Relaxed point defects in Pb3TiO5 (P21)

Each is one defect in a periodic cell, named by the atoms that it adds and removes. Nearby atoms may have rearranged, and its site needn't be the most stable one. Unless it was free, the lattice is the bulk crystal's, which may come from another functional.

One interstitial Si atom (O40Pb24SiTi8, charge +2), loosely relaxed in r2SCAN:
73
Lattice="-0.6707 0 11.2791 10.5827 0 5.5965 -0.3353 10.5599 5.6396" pbc="T T T"
Pb 2.767 0.154 2.533
Pb -0.096 2.363 3.878
O 1.568 3.759 4.527
O 0.757 8.524 5.201
O 2.904 6.383 5.358
Pb 5.103 5.208 5.577
O 7.294 1.093 5.713
O 1.867 1.17 5.8
Ti 7.656 2.832 5.786
Ti 2.292 2.89 5.993
O 4.074 3.26 6.244
O 3.25 9.003 6.874
O 6.788 3.588 7.203
O 1.334 3.58 7.402
O 0.288 10.28 7.848
Pb 7.818 0.191 8.158
Pb 2.368 0.1 8.306
Pb 5.012 2.74 8.441
O 9.652 4.293 8.388
Pb 4.883 8.086 8.479
Pb -0.381 2.791 8.648
Pb 7.569 5.267 8.681
Pb 2.166 5.462 8.697
O 4.168 4.696 9.109
O 8.513 8.83 9.602
O 3.086 8.975 9.609
O 6.679 3.653 9.964
O 1.118 3.834 10.112
Pb -0.502 6.015 10.671
O 5.845 8.469 10.761
O 2.584 6.431 11.021
Ti 7.624 8.122 11.034
O 0.458 8.51 10.971
O 8.024 6.341 11.117
Ti 2.255 8.217 11.066
O 1.583 1.122 11.243
Pb -0.555 0.04 11.261
O 7.08 1.027 11.34
Pb 4.621 5.21 11.272
Pb 4.837 10.484 11.338
Ti 7.397 2.792 11.412
O 9.228 3.174 11.377
Ti 1.769 2.876 11.528
Pb -0.654 10.368 11.568
Pb 10.035 5.29 11.788
O 3.471 3.327 11.98
O 8.315 9.044 12.466
O 2.973 9.055 12.522
O 6.491 3.48 12.844
O 0.557 3.359 12.924
O 5.423 10.072 13.529
O -0.045 9.955 13.744
Pb 7.516 0.054 13.84
Pb 10.039 8.274 13.863
O 9.287 4.803 13.968
Pb 4.694 2.754 14.101
Pb 4.585 8.098 14.086
Pb 7.127 5.382 14.163
Pb 1.778 5.416 14.514
O 3.845 4.721 14.732
O 8.357 9.046 15.244
O 2.785 8.91 15.28
O 6.344 3.742 15.617
O 5.595 8.553 16.315
O 7.751 6.45 16.405
Ti 7.38 8.215 16.562
Ti 1.874 8.17 16.689
Pb 4.584 10.491 16.958
O 8.839 3.065 17.271
O 8.086 8.921 18.114
Si 9.702 4.145 18.184
O 5.1 10.012 19.146
Pb 9.681 7.985 19.875

One interstitial Si atom (O40Pb24SiTi8, charge +4), loosely relaxed in r2SCAN:
73
Lattice="-0.6707 0 11.2791 10.5827 0 5.5965 -0.3353 10.5599 5.6396" pbc="T T T"
Pb -0.147 2.804 2.832
Pb 2.648 0.152 2.906
O 1.532 3.746 4.407
O 2.988 6.483 5.408
Pb 5.038 5.157 5.541
O 7.424 1 5.62
O 1.914 1.01 5.666
Ti 2.256 2.825 5.809
Pb -0.129 10.505 5.848
Ti 7.701 2.848 5.853
O 4.028 3.182 6.099
O 3.298 9.195 6.879
O 6.805 3.45 7.301
O 1.394 3.478 7.276
Pb 2.289 0.195 7.976
O 0.327 9.993 7.988
Pb -0.422 2.81 8.436
Pb 4.964 2.778 8.426
Pb -0.479 7.932 8.373
Pb 4.947 8.102 8.457
Pb 2.121 5.359 8.627
Pb 7.511 5.339 8.666
O 4.231 4.807 8.953
O 9.61 4.763 8.967
O 8.63 9.061 9.63
O 3.158 8.881 9.657
O 1.169 3.776 10.035
O 6.658 3.644 10.077
O 5.925 8.567 10.638
O 0.422 8.447 10.684
O 8.049 6.421 10.907
O 2.555 6.322 10.982
Ti 2.185 8.072 11.017
Ti 7.698 8.177 10.98
Pb 3.895 0.306 11.146
Pb 4.715 5.195 11.149
Pb 10.13 5.186 11.143
Pb -0.568 10.465 11.21
Pb 4.843 10.461 11.345
O 1.725 1.104 11.383
O 7.043 0.884 11.483
Ti 7.357 2.773 11.5
Ti 1.888 2.948 11.495
O 3.671 3.229 11.732
O 9.097 3.193 11.736
O 2.86 8.896 12.544
O 8.45 8.969 12.451
O 6.474 3.467 12.92
O 0.973 3.601 12.92
O -0.101 10.073 13.411
O 5.434 9.954 13.454
Pb 7.522 10.526 13.828
Pb 4.609 2.785 14.094
Pb 4.419 8.103 14.065
Pb 7.177 5.294 14.258
Pb 1.718 5.393 14.337
O 3.811 4.754 14.626
O 9.277 4.772 14.58
Pb 7.607 0.571 14.795
O 8.208 8.579 15.11
O 2.826 9.125 15.382
O 6.311 3.666 15.67
O 0.13 8.535 16.392
Ti 7.374 7.937 16.544
Ti 1.911 8.21 16.727
O 5.71 8.907 16.695
Pb 9.848 5.144 16.784
O 7.565 6.216 16.781
O 8.802 3.18 17.359
Si 6.412 9.98 17.754
O 7.848 9.146 17.952
O 5.543 10.1 19.125
Pb 9.71 8.147 19.789

One interstitial Si atom (O40Pb24SiTi8), loosely relaxed in r2SCAN:
73
Lattice="-0.6707 0 11.2791 10.5827 0 5.5965 -0.3353 10.5599 5.6396" pbc="T T T"
Pb 3.125 0.073 2.121
Pb 0.924 1.559 3.501
O 1.61 3.755 4.453
O 2.846 6.234 5.002
O 0.746 8.398 5.107
O 7.279 1.033 5.677
Ti 7.557 2.777 5.848
Ti 2.211 3.062 6.042
O 1.746 1.336 6.128
O 3.982 3.391 6.357
O 3.119 8.133 7.064
O 6.649 3.509 7.243
O 1.17 3.964 7.261
O 0.5 10.135 7.6
Pb 7.91 0.145 8.158
Pb 2.307 0.174 8.43
Pb -0.4 8.233 8.358
Pb 4.92 2.797 8.539
Pb -0.457 2.921 8.484
O 9.611 4.404 8.561
Pb 4.968 7.999 8.561
Pb 7.484 5.311 8.663
Pb 2.112 5.647 8.74
O 4.132 4.801 9.147
O 8.529 8.843 9.593
O 3.338 9.172 9.632
O 6.671 3.687 10.004
O 1.138 3.968 10.114
O 0.578 8.933 10.623
Pb -0.623 5.92 10.862
O 8.002 6.325 10.92
O 5.894 8.522 10.905
O 1.533 1.199 10.988
Pb 10.227 5.067 10.989
O 2.599 6.644 10.981
Ti 7.665 8.109 11.041
Ti 2.295 8.443 10.974
Pb 4.553 5.286 11.314
O 7.125 1.083 11.448
Pb 4.83 10.523 11.415
Ti 1.69 2.91 11.468
Ti 7.374 2.87 11.489
O 9.136 3.281 11.81
O 3.376 3.377 12.001
O 8.426 8.983 12.472
O 2.899 9.147 12.548
O 0.457 3.252 12.915
O 6.393 3.541 12.881
O 5.44 10.092 13.611
O -0.066 9.958 13.786
Pb 7.469 0.072 13.859
Pb 4.655 2.704 14.087
Pb 4.538 8.146 14.107
Pb 1.836 5.291 14.252
Pb 7.1 5.396 14.3
O 9.161 4.791 14.604
O 3.884 4.666 14.681
O 8.387 9.011 15.259
O 2.857 8.978 15.46
O 6.266 3.718 15.679
O 5.617 8.587 16.268
O 7.623 6.446 16.561
Ti 7.381 8.233 16.585
Ti 1.857 7.98 16.667
Pb 4.391 5.227 16.817
Pb -0.906 10.481 16.782
Pb 4.655 10.557 16.863
Pb 9.858 10.546 17.188
O 8.681 2.909 17.558
O 8.057 8.973 18.134
Si 9.565 4.03 18.367
O 5.129 9.899 19.038
Pb 9.663 7.98 19.804

One interstitial Si atom (O40Pb24SiTi8, charge +1, atomic moments summing to 0.5 μB), loosely relaxed in r2SCAN:
73
Lattice="-0.6707 0 11.2791 10.5827 0 5.5965 -0.3353 10.5599 5.6396" pbc="T T T"
Pb 2.772 0.12 2.491
Pb -0.099 2.304 3.86
O 1.597 3.68 4.478
O 0.789 8.475 5.216
O 2.906 6.322 5.339
Pb 5.1 5.214 5.581
O 7.28 1.047 5.662
Ti 7.646 2.777 5.786
O 1.824 1.204 5.995
Ti 2.257 2.931 6.036
O 4.04 3.295 6.287
O 3.268 8.933 6.899
O 6.771 3.529 7.208
O 1.258 3.708 7.357
O 0.307 10.235 7.807
Pb 7.844 0.149 8.166
Pb 2.336 0.096 8.36
O 9.653 4.164 8.352
Pb -0.486 8.235 8.408
Pb 4.954 2.783 8.474
Pb 4.991 8.091 8.472
Pb 7.604 5.235 8.639
Pb -0.403 2.898 8.674
Pb 2.058 5.523 8.793
O 4.115 4.765 9.106
O 8.473 8.876 9.61
O 3.286 9.01 9.624
O 6.615 3.715 9.965
O 1.228 3.75 10.089
O 0.633 8.898 10.584
O 5.834 8.501 10.811
O 2.545 6.509 11.031
Ti 7.614 8.147 11.048
Ti 2.303 8.318 11.007
Pb -0.567 6.21 11.1
O 7.978 6.357 11.052
O 1.657 1.043 11.255
O 7.034 1.07 11.288
O 9.202 3.184 11.277
Pb 4.615 5.247 11.255
Ti 7.375 2.827 11.382
Pb 4.826 10.517 11.362
Ti 1.83 2.807 11.517
Pb -0.656 10.426 11.595
Pb 10.02 5.317 11.704
O 3.518 3.319 11.977
O 8.346 9.023 12.485
O 2.959 9.105 12.52
O 6.507 3.518 12.837
O 0.574 3.273 12.878
O 5.426 10.082 13.559
O -0.012 9.81 13.687
O 9.271 4.852 13.815
Pb 7.533 0.078 13.858
Pb 4.734 2.753 14.085
Pb 4.578 8.105 14.068
Pb 7.165 5.416 14.206
Pb 1.771 5.375 14.5
O 3.85 4.702 14.737
O 2.79 8.867 15.287
O 8.325 9.017 15.273
O 6.392 3.712 15.61
O 5.562 8.561 16.316
O 7.634 6.424 16.502
Ti 7.336 8.206 16.599
Ti 1.889 8.119 16.7
Pb -0.889 10.521 16.9
Pb 4.577 10.51 16.944
O 8.834 2.888 17.283
Si 9.696 4.012 18.133
O 8.022 8.921 18.152
O 5.12 10.052 19.132
Pb 9.609 7.888 19.829

One interstitial Si atom (O40Pb24SiTi8, charge +3, atomic moments summing to 0.7 μB), loosely relaxed in r2SCAN:
73
Lattice="-0.6707 0 11.2791 10.5827 0 5.5965 -0.3353 10.5599 5.6396" pbc="T T T"
Pb -0.138 2.791 2.82
Pb 2.648 0.15 2.878
O 1.531 3.761 4.399
O 2.986 6.484 5.375
Pb 5.043 5.172 5.524
O 7.415 1.018 5.623
O 1.874 1.03 5.665
Ti 2.244 2.834 5.806
Pb -0.123 10.491 5.832
Ti 7.691 2.858 5.858
O 4.018 3.182 6.099
O 3.299 9.189 6.863
O 1.387 3.516 7.264
O 6.785 3.454 7.302
Pb 2.276 0.158 7.958
O 0.33 9.977 7.975
Pb 4.95 2.775 8.42
Pb -0.483 7.916 8.392
Pb 4.977 8.138 8.432
Pb -0.4 2.831 8.45
Pb 7.507 5.33 8.669
Pb 2.119 5.374 8.654
O 4.234 4.804 8.958
O 9.61 4.751 8.959
O 3.189 8.884 9.64
O 8.619 9.102 9.636
O 1.215 3.752 10.024
O 6.668 3.626 10.072
O 5.926 8.548 10.649
O 0.455 8.451 10.658
O 8.075 6.439 10.876
O 2.586 6.323 10.992
Ti 2.215 8.08 11.005
Ti 7.704 8.189 10.976
Pb 3.947 0.263 11.115
Pb 10.151 5.202 11.132
Pb 4.727 5.201 11.163
Pb -0.616 10.419 11.199
O 1.73 1.093 11.407
Pb 4.823 10.414 11.389
O 7.104 0.897 11.545
Ti 7.369 2.78 11.514
Ti 1.9 2.931 11.5
O 3.678 3.241 11.744
O 9.101 3.238 11.766
O 8.457 8.974 12.447
O 2.879 8.926 12.507
O 6.452 3.456 12.916
O 0.985 3.587 12.927
O -0.122 10.036 13.385
O 5.471 9.897 13.479
Pb 7.54 10.51 13.86
Pb 4.598 2.787 14.087
Pb 4.519 8.033 14.168
Pb 7.187 5.312 14.279
Pb 1.719 5.41 14.316
O 3.811 4.77 14.615
O 9.302 4.786 14.614
Pb 7.603 0.623 14.804
O 8.23 8.599 15.112
O 2.833 9.115 15.366
O 6.301 3.669 15.666
Ti 7.249 7.858 16.442
O 0.127 8.528 16.363
Ti 1.903 8.213 16.706
O 5.591 9.03 16.748
Pb 9.804 5.187 16.817
O 7.601 6.14 16.773
O 8.792 3.185 17.377
Si 6.414 9.985 17.794
O 7.78 9.079 17.949
O 5.548 10.162 19.18
Pb 9.604 8.137 19.712
